Relaxed crystal structures

LiMnN (P21/c), relaxed in r2SCAN:
{"group": "P2_1/c", "cell": {"a": 5.222, "b": 4.397, "c": 5.364, "beta": 93.55}, "sites": [["Li", "4e", 0.0788, 0.2264, 0.1103], ["Mn", "4e", 0.4381, 0.7471, 0.6083], ["N", "4e", 0.2552, 0.5158, 0.3452]]}

BaMn2N2 (P21/c), relaxed in r2SCAN:
{"group": "P2_1/c", "cell": {"a": 5.871, "b": 4.981, "c": 5.791, "beta": 86.78}, "sites": [["Ba", "2c", 0, 0, 0.5], ["Mn", "4e", 0.4594, 0.6548, 0.3321], ["N", "4e", 0.3052, 0.607, 0.629]]}

BaMn2N2 (P-3m1), relaxed in r2SCAN:
{"group": "P-3m1", "cell": {"a": 3.569, "c": 6.683}, "sites": [["Ba", "1a", 0, 0, 0], ["Mn", "2d", "1/3", "2/3", 0.6157], ["N", "2d", "1/3", "2/3", 0.313]]}
